Relaxed structures from a DFT study of Rh(cyclo[CH2CHCHCHCHCH])(EtCp) adsorbed on Rh(211)

They can include metastable forms and reference structures, such as a clean host or a free molecule. Learned potentials proposed many of the starting structures, and made any amorphous part.

A slab (C13H16Rh121), relaxed in rev-vdW-DF2 with the first 60 atoms held:
150
Lattice="13.4753 0 0 -2.6951 13.2031 0 0 0 27.5" pbc="T T F"
Rh 6.738 0 6
Rh -0.27 1.32 6
Rh 6.199 2.641 6
Rh -0.808 3.961 6
Rh 5.66 5.281 6
Rh -1.347 6.601 6
Rh 5.121 7.922 6
Rh -1.887 9.242 6
Rh 4.582 10.562 6
Rh -2.426 11.883 6
Rh 2.156 0.44 6.778
Rh 8.624 1.76 6.778
Rh 1.617 3.081 6.778
Rh 8.085 4.401 6.778
Rh 1.078 5.721 6.778
Rh 7.546 7.042 6.778
Rh 0.539 8.362 6.778
Rh 7.007 9.682 6.778
Rh 0 11.002 6.778
Rh 6.468 12.323 6.778
Rh 11.05 0.88 7.556
Rh 4.043 2.2 7.556
Rh 10.511 3.521 7.556
Rh 3.504 4.841 7.556
Rh 9.972 6.161 7.556
Rh 2.965 7.482 7.556
Rh 9.433 8.802 7.556
Rh 2.426 10.122 7.556
Rh 8.894 11.443 7.556
Rh 1.887 12.763 7.556
Rh 0 0 8.334
Rh 6.468 1.32 8.334
Rh -0.539 2.641 8.334
Rh 5.929 3.961 8.334
Rh -1.078 5.281 8.334
Rh 5.39 6.601 8.334
Rh -1.617 7.922 8.334
Rh 4.851 9.242 8.334
Rh -2.156 10.562 8.334
Rh 4.312 11.883 8.334
Rh 8.894 0.44 9.112
Rh 1.887 1.76 9.112
Rh 8.355 3.081 9.112
Rh 1.347 4.401 9.112
Rh 7.816 5.721 9.112
Rh 0.808 7.042 9.112
Rh 7.277 8.362 9.112
Rh 0.27 9.682 9.112
Rh 6.738 11.002 9.112
Rh -0.269 12.323 9.112
Rh 4.312 0.88 9.89
Rh 10.78 2.2 9.89
Rh 3.773 3.521 9.89
Rh 10.241 4.841 9.89
Rh 3.234 6.161 9.89
Rh 9.702 7.482 9.89
Rh 2.695 8.802 9.89
Rh 9.163 10.122 9.89
Rh 2.156 11.443 9.89
Rh 8.624 12.763 9.89
Rh 12.645 3.96 10.65
Rh 5.639 5.279 10.65
Rh 6.718 -0.001 10.661
Rh 13.187 1.31 10.662
Rh 6.191 2.639 10.651
Rh 12.105 6.598 10.652
Rh 5.1 7.919 10.652
Rh 11.568 9.238 10.653
Rh 4.561 10.561 10.655
Rh 11.031 11.874 10.659
Rh 2.143 0.427 11.405
Rh 8.604 1.751 11.401
Rh 1.595 3.063 11.396
Rh 8.059 4.391 11.396
Rh 1.049 5.711 11.394
Rh 7.516 7.036 11.394
Rh 0.506 8.361 11.39
Rh 6.976 9.684 11.398
Rh -0.033 11.002 11.409
Rh 6.444 12.323 11.396
Rh 11.053 0.878 12.197
Rh 4.046 2.198 12.171
Rh 10.517 3.5 12.205
Rh 3.503 4.829 12.185
Rh 9.971 6.147 12.187
Rh 2.962 7.486 12.174
Rh 9.426 8.809 12.182
Rh 2.419 10.146 12.189
Rh 8.885 11.466 12.211
Rh 1.867 12.782 12.203
Rh 6.46 1.329 13.041
Rh -0.517 2.655 13.011
Rh 5.92 3.966 13.023
Rh -1.076 5.276 13.028
Rh 5.387 6.606 13.037
Rh 11.854 7.915 13.034
Rh 4.839 9.242 13.034
Rh 11.31 10.555 13.026
Rh 4.312 11.894 13.034
Rh -2.681 13.168 13.008
Rh 8.868 0.435 13.678
Rh 1.872 1.777 13.705
Rh 8.332 3.1 13.682
Rh 1.329 4.422 13.707
Rh 7.796 5.724 13.694
Rh 0.79 7.037 13.691
Rh 7.255 8.359 13.692
Rh 0.254 9.653 13.679
Rh 6.721 10.992 13.686
Rh -0.301 12.282 13.819
Rh 3.715 3.542 14.404
Rh 10.177 4.854 14.424
Rh 3.177 6.16 14.411
Rh 9.635 7.478 14.409
Rh 2.638 8.769 14.41
Rh 9.097 10.094 14.421
Rh 2.124 11.399 14.427
Rh 4.231 0.878 14.508
Rh 10.762 2.212 14.511
Rh 8.553 12.734 14.582
Rh -0.182 1.254 15.245
C -0.616 12.069 15.911
H -1.092 11.083 16.014
C 9.794 1.526 16.323
H 1.421 11.276 16.279
C 10.049 0.072 16.366
C 3.213 1.421 16.397
H 8.792 1.948 16.425
C -1.491 13.151 16.438
C 4.077 0.271 16.514
H 6.56 12.539 16.497
C 1.765 1.234 16.593
C 0.736 12.12 16.629
C 11.003 2.215 16.7
H 3.605 2.391 16.732
H 10.386 4.278 16.689
C 8.713 13.085 16.77
H 5.042 0.404 17.018
C 12.038 1.199 16.972
H 12.087 4.015 17.117
H -2.285 12.821 17.111
H 1.296 1.98 17.243
H 9.097 12.163 17.208
C 11.072 3.609 17.262
H 0.619 11.842 17.704
H 12.724 1.356 17.815
C 10.677 3.659 18.744
H 9.648 3.3 18.888
H 10.739 4.687 19.127
H 11.345 3.027 19.351

A slab (C13H16Rh121), relaxed in rev-vdW-DF2 with the first 60 atoms held:
150
Lattice="13.4753 0 0 -2.6951 13.2031 0 0 0 27.5" pbc="T T F"
Rh 6.738 0 6
Rh -0.27 1.32 6
Rh 6.199 2.641 6
Rh -0.808 3.961 6
Rh 5.66 5.281 6
Rh -1.347 6.601 6
Rh 5.121 7.922 6
Rh -1.887 9.242 6
Rh 4.582 10.562 6
Rh -2.426 11.883 6
Rh 2.156 0.44 6.778
Rh 8.624 1.76 6.778
Rh 1.617 3.081 6.778
Rh 8.085 4.401 6.778
Rh 1.078 5.721 6.778
Rh 7.546 7.042 6.778
Rh 0.539 8.362 6.778
Rh 7.007 9.682 6.778
Rh 0 11.002 6.778
Rh 6.468 12.323 6.778
Rh 11.05 0.88 7.556
Rh 4.043 2.2 7.556
Rh 10.511 3.521 7.556
Rh 3.504 4.841 7.556
Rh 9.972 6.161 7.556
Rh 2.965 7.482 7.556
Rh 9.433 8.802 7.556
Rh 2.426 10.122 7.556
Rh 8.894 11.443 7.556
Rh 1.887 12.763 7.556
Rh 0 0 8.334
Rh 6.468 1.32 8.334
Rh -0.539 2.641 8.334
Rh 5.929 3.961 8.334
Rh -1.078 5.281 8.334
Rh 5.39 6.601 8.334
Rh -1.617 7.922 8.334
Rh 4.851 9.242 8.334
Rh -2.156 10.562 8.334
Rh 4.312 11.883 8.334
Rh 8.894 0.44 9.112
Rh 1.887 1.76 9.112
Rh 8.355 3.081 9.112
Rh 1.347 4.401 9.112
Rh 7.816 5.721 9.112
Rh 0.808 7.042 9.112
Rh 7.277 8.362 9.112
Rh 0.27 9.682 9.112
Rh 6.738 11.002 9.112
Rh -0.269 12.323 9.112
Rh 4.312 0.88 9.89
Rh 10.78 2.2 9.89
Rh 3.773 3.521 9.89
Rh 10.241 4.841 9.89
Rh 3.234 6.161 9.89
Rh 9.702 7.482 9.89
Rh 2.695 8.802 9.89
Rh 9.163 10.122 9.89
Rh 2.156 11.443 9.89
Rh 8.624 12.763 9.89
Rh 6.175 2.631 10.647
Rh 4.024 13.198 10.647
Rh 13.186 1.316 10.652
Rh 12.647 3.959 10.654
Rh 5.636 5.281 10.658
Rh 12.118 6.6 10.651
Rh 5.102 7.92 10.658
Rh 11.575 9.241 10.651
Rh 4.565 10.555 10.654
Rh 11.027 11.875 10.656
Rh 2.121 0.437 11.397
Rh 8.593 1.757 11.391
Rh 1.592 3.082 11.401
Rh 8.064 4.407 11.391
Rh 1.059 5.709 11.402
Rh 7.526 7.063 11.43
Rh 0.519 8.35 11.397
Rh 6.986 9.658 11.437
Rh -0.024 10.996 11.388
Rh 6.439 12.305 11.395
Rh 11.049 0.871 12.172
Rh 4.03 2.212 12.199
Rh 10.507 3.529 12.176
Rh 3.503 4.843 12.224
Rh 9.959 6.178 12.191
Rh 2.966 7.463 12.208
Rh 9.432 8.806 12.184
Rh 2.427 10.114 12.18
Rh 8.893 11.417 12.199
Rh 1.88 12.767 12.175
Rh 6.462 1.325 13.029
Rh 12.935 2.636 13.035
Rh 5.948 3.927 12.975
Rh 12.389 5.295 13.039
Rh 5.403 6.641 13.007
Rh 11.848 7.934 13.02
Rh 4.846 9.241 13.015
Rh -2.151 10.554 13.035
Rh 4.299 11.894 13.017
Rh 10.766 13.185 13.031
Rh 8.87 0.45 13.684
Rh 1.869 1.74 13.679
Rh 8.346 3.067 13.706
Rh 1.321 4.394 13.688
Rh 7.787 5.689 13.718
Rh 0.786 7.051 13.684
Rh 0.248 9.684 13.691
Rh 6.708 11.038 13.685
Rh -0.291 12.31 13.69
Rh 7.22 8.371 13.986
Rh 4.25 0.826 14.411
Rh 10.729 2.189 14.408
Rh 10.189 4.799 14.408
Rh 9.692 7.459 14.434
Rh 2.621 8.819 14.418
Rh 2.09 11.427 14.407
Rh 8.557 12.798 14.408
Rh 9.127 10.161 14.47
Rh 3.724 3.437 14.567
Rh 3.158 6.205 14.583
Rh 5.574 5.224 15.136
H 5.548 11.523 15.787
H 0.79 4.272 15.895
H 4.865 9.058 15.983
C 7.421 7.723 16.1
C 7.008 9.096 16.155
H 6.743 6.893 16.341
C 8.873 7.626 16.346
C 8.232 9.901 16.381
C 2.684 3.362 16.457
C 2.188 5.835 16.473
C 9.354 8.997 16.483
H 2.33 2.342 16.635
C 1.638 4.438 16.61
C 5.636 9.51 16.639
H 1.47 6.639 16.669
C 4.046 3.644 16.766
C 3.555 6.094 16.778
C 5.392 11.008 16.757
H 9.298 6.795 16.918
H 10.318 9.257 16.918
H 8.196 10.874 16.874
C 4.517 5.011 16.952
H 4.704 2.833 17.087
H 3.848 7.09 17.119
H 4.351 11.208 17.051
H 6.055 11.482 17.497
H 1.156 4.335 17.609
H 5.499 9.044 17.636
H 5.344 5.168 17.66

A slab (C13H16Rh121), relaxed in rev-vdW-DF2 with the first 60 atoms held:
150
Lattice="13.4753 0 0 -2.6951 13.2031 0 0 0 27.5" pbc="T T F"
Rh 6.738 0 6
Rh -0.27 1.32 6
Rh 6.199 2.641 6
Rh -0.808 3.961 6
Rh 5.66 5.281 6
Rh -1.347 6.601 6
Rh 5.121 7.922 6
Rh -1.887 9.242 6
Rh 4.582 10.562 6
Rh -2.426 11.883 6
Rh 2.156 0.44 6.778
Rh 8.624 1.76 6.778
Rh 1.617 3.081 6.778
Rh 8.085 4.401 6.778
Rh 1.078 5.721 6.778
Rh 7.546 7.042 6.778
Rh 0.539 8.362 6.778
Rh 7.007 9.682 6.778
Rh 0 11.002 6.778
Rh 6.468 12.323 6.778
Rh 11.05 0.88 7.556
Rh 4.043 2.2 7.556
Rh 10.511 3.521 7.556
Rh 3.504 4.841 7.556
Rh 9.972 6.161 7.556
Rh 2.965 7.482 7.556
Rh 9.433 8.802 7.556
Rh 2.426 10.122 7.556
Rh 8.894 11.443 7.556
Rh 1.887 12.763 7.556
Rh 0 0 8.334
Rh 6.468 1.32 8.334
Rh -0.539 2.641 8.334
Rh 5.929 3.961 8.334
Rh -1.078 5.281 8.334
Rh 5.39 6.601 8.334
Rh -1.617 7.922 8.334
Rh 4.851 9.242 8.334
Rh -2.156 10.562 8.334
Rh 4.312 11.883 8.334
Rh 8.894 0.44 9.112
Rh 1.887 1.76 9.112
Rh 8.355 3.081 9.112
Rh 1.347 4.401 9.112
Rh 7.816 5.721 9.112
Rh 0.808 7.042 9.112
Rh 7.277 8.362 9.112
Rh 0.27 9.682 9.112
Rh 6.738 11.002 9.112
Rh -0.269 12.323 9.112
Rh 4.312 0.88 9.89
Rh 10.78 2.2 9.89
Rh 3.773 3.521 9.89
Rh 10.241 4.841 9.89
Rh 3.234 6.161 9.89
Rh 9.702 7.482 9.89
Rh 2.695 8.802 9.89
Rh 9.163 10.122 9.89
Rh 2.156 11.443 9.89
Rh 8.624 12.763 9.89
Rh 6.178 2.638 10.649
Rh 4.034 13.201 10.65
Rh 13.183 1.319 10.651
Rh 12.645 3.957 10.652
Rh 5.638 5.279 10.652
Rh 12.107 6.598 10.653
Rh 5.1 7.92 10.655
Rh 11.57 9.235 10.663
Rh 4.563 10.562 10.659
Rh 11.03 11.873 10.666
Rh 2.133 0.421 11.4
Rh 8.598 1.75 11.395
Rh 1.587 3.07 11.395
Rh 8.055 4.395 11.392
Rh 1.046 5.721 11.39
Rh 7.516 7.042 11.396
Rh 0.506 8.362 11.41
Rh 6.984 9.683 11.394
Rh -0.015 10.989 11.409
Rh 6.449 12.312 11.401
Rh 11.057 0.856 12.206
Rh 4.042 2.187 12.186
Rh 10.511 3.511 12.18
Rh 3.5 4.845 12.174
Rh 9.966 6.171 12.183
Rh 2.958 7.505 12.189
Rh 9.425 8.824 12.212
Rh 2.407 10.14 12.199
Rh 8.898 11.443 12.201
Rh 1.887 12.762 12.167
Rh 0.022 0.015 13.022
Rh 6.46 1.325 13.021
Rh 12.935 2.634 13.032
Rh 5.925 3.965 13.036
Rh 12.394 5.276 13.034
Rh 5.377 6.6 13.034
Rh 11.852 7.917 13.027
Rh 4.852 9.253 13.032
Rh -2.142 10.527 13.017
Rh 4.307 11.893 13.037
Rh 8.87 0.459 13.682
Rh 1.869 1.782 13.707
Rh 8.335 3.081 13.692
Rh 1.329 4.396 13.691
Rh 7.792 5.713 13.688
Rh 0.794 7.014 13.681
Rh 7.254 8.349 13.678
Rh 6.711 10.998 13.678
Rh -0.282 12.335 13.719
Rh 0.247 9.646 13.82
Rh 4.258 0.903 14.405
Rh 10.707 2.209 14.414
Rh 3.716 3.52 14.411
Rh 10.176 4.828 14.407
Rh 3.177 6.128 14.41
Rh 9.632 7.446 14.424
Rh 2.67 8.757 14.425
Rh 2.102 11.441 14.492
Rh 8.6 12.775 14.525
Rh 9.084 10.081 14.59
Rh -2.375 11.809 15.248
C -0.047 9.482 15.917
H -0.533 8.502 16.041
H 1.986 8.681 16.296
C 7.851 10.583 16.348
C 7.643 12.046 16.322
C -0.907 10.585 16.426
C 1.113 12.039 16.37
H 6.655 12.495 16.436
H 8.446 7.562 16.485
H 7.019 9.884 16.45
C 1.963 10.879 16.506
C -0.335 11.869 16.549
C 1.305 9.531 16.637
C 8.875 12.668 16.715
H 1.514 13.009 16.699
C 9.187 10.314 16.805
H 2.928 11.008 17.009
C 9.867 11.623 16.99
H 11.662 0.48 17.101
H -1.671 10.278 17.139
H 10.594 8.723 17.185
H -0.822 12.641 17.157
C 8.634 7.905 17.524
C 9.616 9.073 17.558
H 1.182 9.267 17.715
H 10.552 11.757 17.836
H 7.657 8.172 17.954
H 9.033 7.049 18.085
H 9.784 9.372 18.611

A slab (C13H16Rh121), relaxed in rev-vdW-DF2 with the first 60 atoms held:
150
Lattice="13.4753 0 0 -2.6951 13.2031 0 0 0 27.5" pbc="T T F"
Rh 6.738 0 6
Rh -0.27 1.32 6
Rh 6.199 2.641 6
Rh -0.808 3.961 6
Rh 5.66 5.281 6
Rh -1.347 6.601 6
Rh 5.121 7.922 6
Rh -1.887 9.242 6
Rh 4.582 10.562 6
Rh -2.426 11.883 6
Rh 2.156 0.44 6.778
Rh 8.624 1.76 6.778
Rh 1.617 3.081 6.778
Rh 8.085 4.401 6.778
Rh 1.078 5.721 6.778
Rh 7.546 7.042 6.778
Rh 0.539 8.362 6.778
Rh 7.007 9.682 6.778
Rh 0 11.002 6.778
Rh 6.468 12.323 6.778
Rh 11.05 0.88 7.556
Rh 4.043 2.2 7.556
Rh 10.511 3.521 7.556
Rh 3.504 4.841 7.556
Rh 9.972 6.161 7.556
Rh 2.965 7.482 7.556
Rh 9.433 8.802 7.556
Rh 2.426 10.122 7.556
Rh 8.894 11.443 7.556
Rh 1.887 12.763 7.556
Rh 0 0 8.334
Rh 6.468 1.32 8.334
Rh -0.539 2.641 8.334
Rh 5.929 3.961 8.334
Rh -1.078 5.281 8.334
Rh 5.39 6.601 8.334
Rh -1.617 7.922 8.334
Rh 4.851 9.242 8.334
Rh -2.156 10.562 8.334
Rh 4.312 11.883 8.334
Rh 8.894 0.44 9.112
Rh 1.887 1.76 9.112
Rh 8.355 3.081 9.112
Rh 1.347 4.401 9.112
Rh 7.816 5.721 9.112
Rh 0.808 7.042 9.112
Rh 7.277 8.362 9.112
Rh 0.27 9.682 9.112
Rh 6.738 11.002 9.112
Rh -0.269 12.323 9.112
Rh 4.312 0.88 9.89
Rh 10.78 2.2 9.89
Rh 3.773 3.521 9.89
Rh 10.241 4.841 9.89
Rh 3.234 6.161 9.89
Rh 9.702 7.482 9.89
Rh 2.695 8.802 9.89
Rh 9.163 10.122 9.89
Rh 2.156 11.443 9.89
Rh 8.624 12.763 9.89
Rh 6.179 2.639 10.65
Rh 5.639 5.277 10.65
Rh 6.724 -0.001 10.655
Rh 13.185 1.317 10.661
Rh 12.646 3.958 10.651
Rh 12.107 6.597 10.651
Rh 5.101 7.918 10.652
Rh 11.567 9.238 10.665
Rh 4.562 10.56 10.656
Rh 11.029 11.88 10.664
Rh 2.138 0.423 11.423
Rh 8.608 1.751 11.392
Rh 1.591 3.063 11.399
Rh 8.057 4.396 11.391
Rh 1.046 5.713 11.391
Rh 7.516 7.042 11.397
Rh 0.506 8.367 11.399
Rh 6.981 9.682 11.394
Rh -0.021 11.009 11.412
Rh 6.458 12.314 11.389
Rh 11.057 0.859 12.212
Rh 4.048 2.181 12.194
Rh 10.515 3.509 12.185
Rh 3.502 4.83 12.175
Rh 9.967 6.171 12.18
Rh 2.958 7.492 12.172
Rh 9.425 8.825 12.207
Rh 2.426 10.143 12.192
Rh 8.892 11.442 12.203
Rh 1.865 12.765 12.203
Rh 0.009 0.026 13.019
Rh 6.475 1.332 13.009
Rh -0.537 2.646 13.027
Rh 5.932 3.962 13.032
Rh 12.394 5.281 13.035
Rh 5.373 6.591 13.03
Rh 11.854 7.918 13.031
Rh 4.85 9.245 13.036
Rh -2.138 10.537 13.018
Rh 4.326 11.901 13.022
Rh 8.872 0.449 13.674
Rh 1.88 1.787 13.704
Rh 8.337 3.087 13.689
Rh 1.324 4.407 13.694
Rh 7.793 5.717 13.69
Rh 0.79 7.028 13.691
Rh 7.256 8.346 13.678
Rh 0.277 9.653 13.691
Rh 6.693 10.997 13.671
Rh -0.291 12.323 13.956
Rh 10.708 2.211 14.422
Rh 3.711 3.553 14.404
Rh 10.174 4.838 14.405
Rh 3.172 6.152 14.408
Rh 9.633 7.449 14.416
Rh 2.652 8.751 14.405
Rh 4.322 0.93 14.469
Rh 2.15 11.421 14.453
Rh 9.072 10.075 14.571
Rh 8.547 12.778 14.572
Rh 10.925 11.863 15.197
C -0.119 12.12 16.111
C 1.153 11.386 16.339
C 7.887 10.534 16.364
C 7.635 11.992 16.386
C 5.044 0.367 16.468
H 1.654 0.861 16.503
C 3.803 1.064 16.54
H 10.074 1.91 16.45
H 7.084 9.803 16.474
H -0.954 11.456 16.458
C 2.371 12.116 16.507
H 6.63 12.399 16.509
H 5.983 0.901 16.635
H 1.096 10.349 16.683
C 2.541 0.279 16.808
C 9.248 10.318 16.757
C 8.839 12.659 16.811
H 3.817 2.099 16.901
H 3.258 11.618 16.908
C 9.875 11.626 16.997
H 12.499 1.352 17.099
H 9.643 9.385 17.162
C 11.644 0.789 17.514
C 10.394 1.658 17.491
H 10.627 11.749 17.787
H 2.449 0.114 17.907
H 9.532 1.153 17.955
H 10.563 2.609 18.011
H 11.908 0.577 18.569
